Relaxed point defects in Cu2ZnSnSe2S2 (C2)

Each is one defect in a periodic cell, named by the atoms that it adds and removes. Nearby atoms may have rearranged, and its site needn't be the most stable one. Unless it was free, the lattice is the bulk crystal's, which may come from another functional.

Zn in place of one Cu atom (Cu11S12Se12Sn6Zn7, charge +1), loosely relaxed in r2SCAN:
48
Lattice="3.793 -8.3046 4.9364 3.793 8.3046 4.9364 -4.8482 0 9.9851" pbc="T T T"
S 0.699 1.439 1.86
Cu 1.345 -2.786 3.577
Cu 1.381 2.762 3.594
Se -0.466 -1.445 4.461
Zn 3.792 -0.043 4.976
Zn 3.761 5.448 4.962
Se 1.839 -4.205 5.478
Se 1.834 1.333 5.488
Cu 0.004 -0.021 6.353
S 4.517 -1.346 6.784
S -1.69 1.43 6.83
S 4.517 4.185 6.783
Sn 2.585 -2.719 7.43
Sn 2.573 2.823 7.441
S 0.651 -1.347 8.08
S 0.643 4.194 8.097
Cu 5.141 -0.018 8.516
Cu -1.091 2.779 8.542
Cu -1.022 -2.805 8.571
Se 3.331 -4.205 9.377
Se -2.903 -1.463 9.403
Se 3.322 1.333 9.385
Zn 1.381 -5.599 9.915
Zn 1.409 -0.109 9.918
Zn 1.362 5.47 9.943
Se 5.624 -1.439 10.416
Se -0.589 -4.221 10.475
Se -0.534 1.365 10.459
Cu 3.8 -2.802 11.289
Zn -2.387 0.003 11.296
Cu 3.797 2.75 11.282
S 2.11 -1.347 11.783
S 2.099 4.188 11.78
Sn 0.148 -8.209 12.394
Sn 0.189 -2.737 12.4
Sn 6.338 0.019 12.384
Sn 0.169 2.846 12.476
S 4.446 1.429 13.011
S -1.768 -1.362 13.093
S -1.782 4.2 13.074
Cu 2.757 -0.017 13.507
Se 0.895 -4.191 14.381
Se 0.913 1.314 14.386
Zn -1.062 -5.584 14.895
Se 3.205 -1.434 15.42
Cu 1.37 -2.778 16.283
Cu 1.364 2.739 16.286
S 2.002 1.418 18.021

Zn in place of one Sn atom (Cu12S12Se12Sn5Zn7, charge -2), relaxed in r2SCAN:
48
Lattice="3.793 -8.3046 4.9364 3.793 8.3046 4.9364 -4.8482 0 9.9851" pbc="T T T"
S 0.658 1.375 1.871
Cu 1.345 2.743 3.539
Cu 1.293 -2.739 3.584
Se -0.516 -1.365 4.36
Zn 3.772 -0.062 4.937
Zn 3.795 -5.667 5.031
Zn 3.724 5.532 4.98
Se 1.845 -4.194 5.468
Se 1.817 1.336 5.481
Cu -0.042 -0.058 6.307
S 4.508 -1.333 6.789
S -1.704 1.431 6.839
S 4.528 4.192 6.78
Zn 2.58 -8.202 7.433
Sn 2.582 -2.733 7.433
Sn 2.583 2.828 7.435
S 0.66 -1.334 8.081
S 0.639 4.19 8.087
Cu -1.05 -2.789 8.557
Cu 5.196 -0.056 8.566
Cu -1.062 2.749 8.583
Se 3.319 -4.199 9.397
Se -2.884 -1.441 9.434
Se 3.35 1.339 9.385
Zn 1.365 -5.666 9.841
Zn 1.396 -0.062 9.932
Zn 1.439 5.535 9.887
Se -0.567 -4.209 10.473
Se 5.681 -1.369 10.509
Se -0.574 1.318 10.49
Cu 3.864 -2.749 11.28
Cu 3.825 2.744 11.325
Cu -2.468 -0.011 11.36
S 2.107 -1.351 11.779
S 2.093 4.197 11.751
Sn 0.157 -8.249 12.426
Sn 0.159 -2.711 12.428
Sn 0.159 2.843 12.425
S 4.505 1.377 12.996
S -1.789 -1.351 13.074
S -1.775 4.194 13.099
Cu 2.782 -0.01 13.491
Se 0.883 -4.211 14.38
Se 0.895 1.319 14.362
Se 3.2 -1.442 15.418
Cu 1.361 -2.794 16.294
Cu 1.376 2.743 16.27
S 2.02 1.428 18.016

Sn in place of one S atom (Cu12S11Se12Sn7Zn6, charge -2), loosely relaxed in r2SCAN:
48
Lattice="3.793 -8.3046 4.9364 3.793 8.3046 4.9364 -4.8482 0 9.9851" pbc="T T T"
Sn 1.115 1.469 1.941
Cu 1.256 -2.743 3.54
Cu 1.376 3.256 3.706
Se -0.613 -1.529 4.464
Zn 3.678 -0.047 4.853
Zn 3.63 -5.588 5.022
Se 1.703 1.405 5.145
Zn 3.859 5.515 5.051
Se 1.713 -4.157 5.467
Cu 0.021 0.005 6.224
S 4.46 -1.306 6.723
S -1.703 1.405 6.825
S 4.51 4.159 6.797
Sn 2.622 -8.198 7.437
Sn 2.553 -2.706 7.384
Sn 2.541 2.646 7.424
S 0.665 -1.279 8.016
S 0.588 4.159 8.107
Cu -0.988 -2.782 8.51
Cu 5.173 -0.078 8.496
Cu -1.106 2.729 8.553
Se 3.19 -4.074 9.447
Se -2.802 -1.465 9.403
Se 3.456 1.272 9.509
Zn 1.335 -5.655 9.917
Zn 1.511 -0.092 9.879
Zn 1.293 5.388 9.932
Se 5.656 -1.48 10.429
Se -0.416 1.307 10.408
Se -0.567 -4.197 10.463
Cu -2.063 -0.218 11.298
Cu 3.849 -2.737 11.383
Cu 3.813 2.727 11.391
S 2.111 -1.308 11.779
S 2.072 4.156 11.784
Sn 0.148 -8.259 12.448
Sn 0.138 2.806 12.427
Sn 0.268 -2.783 12.453
S -1.71 -1.501 13.079
S 4.357 1.37 13.106
S -1.664 4.379 13.066
Cu 2.624 -0.023 13.557
Se 0.837 -4.305 14.403
Se 0.817 1.341 14.406
Se 3.176 -1.439 15.423
Cu 1.303 -2.773 16.201
Cu 1.393 2.762 16.293
S 1.998 1.41 18.01

Sn in place of one S atom (Cu12S11Se12Sn7Zn6, charge -1, atomic moments summing to 0.6 μB), loosely relaxed in r2SCAN:
48
Lattice="3.793 -8.3046 4.9364 3.793 8.3046 4.9364 -4.8482 0 9.9851" pbc="T T T"
Sn 1.095 1.546 1.888
Cu 1.263 -2.738 3.56
Cu 1.513 3.067 3.865
Se -0.596 -1.49 4.461
Zn 3.675 -5.627 4.899
Zn 3.726 -0.074 4.92
Zn 3.819 5.553 5.019
Se 1.751 -4.181 5.449
Se 1.815 1.373 5.5
Cu -0.024 -0.032 6.293
S 4.471 -1.353 6.765
S -1.719 1.415 6.825
S 4.506 4.186 6.785
Sn 2.613 -8.167 7.431
Sn 2.554 -2.746 7.396
Sn 2.59 2.787 7.492
S 0.658 -1.331 8.05
S 0.624 4.165 8.086
Cu -1.04 -2.782 8.537
Cu 5.174 -0.08 8.515
Cu -1.111 2.768 8.535
Se 3.245 -4.199 9.396
Se -2.841 -1.423 9.423
Se 3.406 1.309 9.425
Zn 1.309 -5.662 9.904
Zn 1.467 -0.095 9.88
Zn 1.318 5.421 9.943
Se 5.62 -1.467 10.446
Se -0.434 1.357 10.398
Se -0.589 -4.198 10.458
Cu 3.807 -2.807 11.3
Cu -2.011 -0.188 11.281
Cu 3.794 2.74 11.339
S 2.122 -1.335 11.741
S 2.072 4.168 11.785
Sn 0.135 -8.247 12.426
Sn 0.224 -2.738 12.413
Sn 0.138 2.822 12.435
S -1.747 -1.441 13.095
S 4.339 1.382 13.065
S -1.682 4.353 13.086
Cu 2.653 -0.06 13.521
Se 0.845 -4.24 14.349
Se 0.832 1.312 14.38
Se 3.175 -1.45 15.419
Cu 1.312 -2.789 16.218
Cu 1.353 2.762 16.24
S 1.961 1.4 17.939

Sn in place of one Se atom (Cu12S12Se11Sn7Zn6, charge -2), loosely relaxed in r2SCAN:
48
Lattice="3.793 -8.3046 4.9364 3.793 8.3046 4.9364 -4.8482 0 9.9851" pbc="T T T"
S 0.894 1.483 1.78
Cu 1.265 -2.73 3.544
Cu 1.586 2.673 3.514
Se -0.514 -1.31 4.308
Zn 3.64 5.353 4.882
Zn 3.811 -5.583 4.982
Se 1.88 -4.143 5.414
Se 1.861 1.282 5.507
Cu -0.089 0.007 6.277
S 4.54 -1.312 6.632
S 4.473 4.19 6.768
S -1.768 1.412 6.911
Sn 2.636 -2.723 7.458
Sn 2.593 2.775 7.455
S 0.625 -1.287 8.008
S 0.661 4.102 8.255
Cu 5.102 -0.146 8.512
Cu -1.04 -2.742 8.576
Cu -1.091 2.689 8.656
Se -3.007 -1.529 9.437
Se 3.372 1.321 9.426
Sn 3.64 -4.249 9.489
Zn 1.401 -0.092 9.837
Zn 1.485 5.561 9.939
Zn 1.386 -5.428 10.112
Se 5.228 -1.951 10.18
Se -0.671 -4.151 10.528
Se -0.527 1.26 10.498
Cu -2.438 -0.091 11.273
Cu 3.912 2.767 11.32
Cu 3.584 -2.816 11.686
S 2.226 4.255 11.739
S 2.032 -1.229 11.851
Sn 6.273 0.148 12.022
Sn 0.311 2.836 12.348
Sn 0.116 -2.66 12.453
S -1.66 4.124 12.933
S -1.833 -1.323 13.064
S 4.488 1.626 13.179
Cu 2.824 0.128 13.535
Se 0.902 -4.186 14.343
Se 0.897 1.388 14.38
Zn -1.045 -0.043 14.858
Se 3.252 -1.41 15.385
Cu 1.418 -2.76 16.237
Cu 1.345 2.727 16.358
Sn 3.904 0.028 17.397
S 1.963 1.367 18.079

Sn in place of one Se atom (Cu12S12Se11Sn7Zn6, charge -1, atomic moments summing to 0.7 μB), loosely relaxed in r2SCAN:
48
Lattice="3.793 -8.3046 4.9364 3.793 8.3046 4.9364 -4.8482 0 9.9851" pbc="T T T"
S 0.812 1.531 1.818
Cu 1.279 -2.723 3.534
Cu 1.636 2.643 3.541
Se -0.509 -1.333 4.331
Zn 3.782 -5.573 4.947
Zn 3.719 5.357 4.889
Se 1.845 -4.152 5.401
Se 1.838 1.303 5.521
Cu -0.087 -0.009 6.293
S 4.517 -1.287 6.637
S 4.513 4.183 6.765
S -1.763 1.401 6.907
Sn 2.638 -2.731 7.419
Sn 2.62 2.796 7.469
S 0.637 -1.32 8.008
S 0.672 4.1 8.263
Cu 5.107 -0.135 8.517
Cu -1.068 -2.724 8.595
Cu -1.103 2.709 8.631
Se 3.365 1.319 9.424
Sn 3.623 -4.216 9.533
Se -2.981 -1.469 9.479
Zn 1.395 -0.1 9.827
Zn 1.466 5.557 9.967
Zn 1.376 -5.539 10.054
Se 5.304 -1.925 10.184
Se -0.619 -4.169 10.504
Se -0.537 1.27 10.471
Cu -2.448 0.008 11.321
Cu 3.877 2.781 11.315
Cu 3.681 -2.746 11.735
S 2.03 -1.268 11.814
S 2.179 4.245 11.774
Sn 6.281 0.088 12.068
Sn 0.285 2.812 12.342
Sn 0.105 -2.674 12.446
S -1.658 4.161 12.936
S -1.83 -1.309 13.054
S 4.464 1.56 13.117
Cu 2.799 0.069 13.509
Se 0.889 -4.186 14.344
Se 0.904 1.374 14.361
Zn -1.05 -0.028 14.85
Se 3.235 -1.418 15.395
Cu 1.375 -2.747 16.232
Cu 1.386 2.732 16.329
Sn 3.904 0.026 17.394
S 1.963 1.367 18.062

Sn in place of one Cu atom (Cu11S12Se12Sn7Zn6, charge +3), relaxed in r2SCAN:
48
Lattice="3.793 -8.3046 4.9364 3.793 8.3046 4.9364 -4.8482 0 9.9851" pbc="T T T"
S 0.635 1.509 1.911
Cu 1.31 -2.803 3.592
Cu 1.381 2.792 3.63
Se -0.468 -1.451 4.485
Zn 3.673 5.388 5.02
Zn 3.796 0.01 5.063
Se 1.825 -4.209 5.481
Se 1.822 1.341 5.499
Cu 0.009 -0.018 6.353
S 4.516 -1.351 6.794
S -1.671 1.437 6.813
S 4.515 4.166 6.793
Sn 2.59 -2.728 7.425
Sn 2.567 2.82 7.449
S 0.657 -1.353 8.062
S 0.646 4.2 8.098
Cu 5.12 -0.009 8.508
Cu -1.104 2.818 8.493
Cu -0.964 -2.847 8.567
Se -2.938 -1.553 9.272
Se 3.327 -4.199 9.381
Se 3.327 1.348 9.394
Zn 1.389 -5.597 9.902
Zn 1.496 -0.176 9.864
Zn 1.361 5.468 9.941
Se 5.602 -1.431 10.399
Se -0.414 1.469 10.412
Se -0.604 -4.255 10.476
Cu 3.806 -2.807 11.289
Sn -2.366 -0.002 11.261
Cu 3.78 2.762 11.287
S 2.126 -1.34 11.778
S 2.102 4.199 11.78
Sn 0.123 -8.144 12.294
Sn 0.279 -2.808 12.366
Sn 6.251 -0.045 12.428
Sn 0.198 2.908 12.577
S 4.428 1.449 13.009
S -1.796 4.221 13.074
S -1.755 -1.444 13.178
Cu 2.773 -0.017 13.496
Se 0.91 -4.18 14.41
Se 0.926 1.291 14.393
Zn -1.081 -5.525 14.832
Se 3.201 -1.443 15.398
Cu 1.378 -2.75 16.297
Cu 1.353 2.713 16.297
S 1.987 1.41 18.036

Sn in place of one Cu atom (Cu11S12Se12Sn7Zn6, charge +1), loosely relaxed in r2SCAN:
48
Lattice="3.793 -8.3046 4.9364 3.793 8.3046 4.9364 -4.8482 0 9.9851" pbc="T T T"
Cu 1.251 -2.777 3.522
Cu 1.365 2.766 3.622
Se -0.484 -1.376 4.386
Zn 3.637 -5.46 4.762
Zn 3.848 -0.127 5.033
Se 1.692 -4.138 5.451
Se 1.862 1.278 5.452
Cu 0.02 -0.035 6.337
S 4.523 4.185 6.734
S 3.983 -6.475 6.826
S 4.564 -1.396 6.842
S -1.672 1.411 6.785
Sn 2.591 -2.75 7.411
Sn 2.605 2.795 7.395
S 0.69 -1.336 8.068
S 0.698 4.191 8.053
Cu 5.186 -0.013 8.515
Cu -1.003 2.748 8.464
Cu -0.987 -2.768 8.589
Se 3.307 -4.179 9.422
Se -2.868 -1.415 9.41
Se 3.386 1.345 9.369
Zn 1.371 -5.616 9.881
Zn 1.514 -0.151 9.898
Zn 1.39 5.474 9.9
Se 5.648 -1.43 10.399
Se -0.347 1.399 10.375
Se -0.571 -4.229 10.461
Cu 3.837 -2.778 11.291
Cu 3.75 2.759 11.297
Sn -2.472 0.188 11.695
S 2.139 -1.363 11.797
S 2.107 4.255 11.788
Sn 0.171 -8.22 12.374
Sn 0.34 -2.885 12.425
Sn 6.179 0.091 12.367
Sn 0.215 2.864 12.445
S 4.278 1.431 13.047
S -1.771 4.167 13.078
S -1.566 -1.721 13.364
Cu 2.67 -0.078 13.575
Se 0.964 -4.339 14.418
Se 0.871 1.315 14.37
Zn -1.05 5.476 14.912
Se 3.21 -1.481 15.433
Cu 1.365 2.751 16.234
Cu 1.375 -2.844 16.272
S 2.006 1.418 17.947

Sn in place of one Cu atom (Cu11S12Se12Sn7Zn6, charge +2, atomic moments summing to 0.8 μB), loosely relaxed in r2SCAN:
48
Lattice="3.793 -8.3046 4.9364 3.793 8.3046 4.9364 -4.8482 0 9.9851" pbc="T T T"
S 0.455 1.639 1.909
Cu 1.287 -2.799 3.578
Cu 1.361 2.778 3.644
Se -0.471 -1.414 4.449
Zn 3.709 -5.51 4.834
Zn 3.725 5.427 4.966
Zn 3.83 -0.045 5.06
Se 1.774 -4.186 5.488
Se 1.848 1.313 5.486
Cu 0.014 -0.019 6.348
S 4.551 -1.369 6.827
S -1.677 1.425 6.806
S 4.516 4.19 6.769
Sn 2.597 -2.728 7.427
Sn 2.584 2.816 7.431
S 0.676 -1.336 8.068
S 0.666 4.205 8.073
Cu 5.164 -0.014 8.523
Cu -1.062 2.789 8.485
Cu -0.941 -2.834 8.561
Se -2.912 -1.544 9.252
Se 3.312 -4.183 9.404
Se 3.366 1.348 9.377
Zn 1.383 -5.6 9.902
Zn 1.495 -0.137 9.88
Zn 1.376 5.474 9.92
Se 5.626 -1.428 10.414
Se -0.389 1.446 10.39
Se -0.588 -4.232 10.481
Cu 3.811 -2.789 11.29
Cu 3.771 2.749 11.292
Sn -2.421 0.015 11.37
S 2.12 -1.341 11.775
S 2.108 4.212 11.77
Sn 0.13 -8.183 12.306
Sn 0.29 -2.822 12.414
Sn 6.231 0.03 12.412
Sn 0.196 2.89 12.512
S 4.36 1.441 13.036
S -1.802 4.186 13.075
S -1.666 -1.562 13.303
Cu 2.711 -0.033 13.516
Se 0.929 -4.259 14.415
Se 0.901 1.318 14.387
Se 3.196 -1.46 15.388
Cu 1.384 -2.796 16.282
Cu 1.353 2.742 16.276
S 1.998 1.42 17.998

Sn in place of one Zn atom (Cu12S12Se12Sn7Zn5, charge +2), loosely relaxed in r2SCAN:
48
Lattice="3.793 -8.3046 4.9364 3.793 8.3046 4.9364 -4.8482 0 9.9851" pbc="T T T"
S 0.763 1.375 1.942
Cu 1.33 -2.758 3.551
Cu 1.404 2.756 3.624
Se -0.474 -1.445 4.482
Se 1.75 -4.143 5.508
Se 1.834 1.31 5.495
Cu -0.005 -0.017 6.373
S 4.537 -1.346 6.766
S -1.695 1.434 6.836
S 4.515 4.192 6.777
Sn 2.58 2.819 7.418
Sn 2.599 -2.642 7.526
Sn -3.56 -0.014 7.454
S 0.625 -1.333 8.104
S 0.652 4.195 8.067
Cu 5.139 -0.024 8.509
Cu -1.06 -2.785 8.591
Cu -0.996 2.717 8.565
Se 3.337 -4.226 9.39
Se 3.33 1.341 9.367
Se -2.89 -1.439 9.455
Zn 1.369 -5.601 9.928
Zn 1.373 -0.04 9.929
Zn 1.371 5.43 9.931
Se 5.634 -1.44 10.4
Se -0.59 -4.223 10.473
Se -0.585 1.335 10.492
Cu 3.802 -2.789 11.269
Cu -2.401 -0.03 11.349
Cu 3.743 2.724 11.292
S 2.12 -1.333 11.754
S 2.094 4.2 11.793
Sn 0.146 -2.642 12.324
Sn 6.302 -0.015 12.402
Sn 0.167 2.819 12.441
S 4.438 1.433 13.018
S -1.788 -1.35 13.09
S -1.765 4.191 13.079
Cu 2.743 -0.01 13.48
Se 1.002 -4.14 14.347
Se 0.909 1.308 14.365
Sn -1.053 -5.6 14.921
Zn -1.054 -0.055 14.921
Zn -1.053 5.466 14.921
Se 3.221 -1.442 15.374
Cu 1.344 2.752 16.233
Cu 1.41 -2.759 16.304
S 1.982 1.373 17.916
